Relaxed structures: NiBi4

Films of NiBi4 were cut with (100) or (101) faces. Each has the bulk's composition, and bare surfaces. The in-plane lattice was held at the bulk's, and all atoms relaxed.

The (101) surface of NiBi4 (P4/nbm), 9.0 Å film, relaxed in PBEsol:
20
Lattice="6.4814 0 0 0 9.0193 0 0 0 20.3934" pbc="T T F"
Bi 5.482 2.135 6.668
Bi 2.142 5.923 6.802
Bi 1.988 2.621 7.092
Bi 5.468 6.768 7.103
Ni 0.099 4.391 7.546
Bi 1.214 8.584 8.598
Bi 4.352 4.399 8.861
Bi 4.567 0.432 9.199
Ni 3.21 6.846 9.266
Bi 1.135 5.154 9.885
Bi 2.106 2.125 10.508
Ni 0.031 0.434 11.127
Bi 5.156 6.847 11.194
Bi 5.37 2.881 11.532
Bi 2.026 7.715 11.795
Ni 3.142 2.889 12.847
Bi 4.255 0.512 13.29
Bi 1.252 4.658 13.301
Bi 1.099 1.357 13.591
Bi 4.24 5.145 13.725
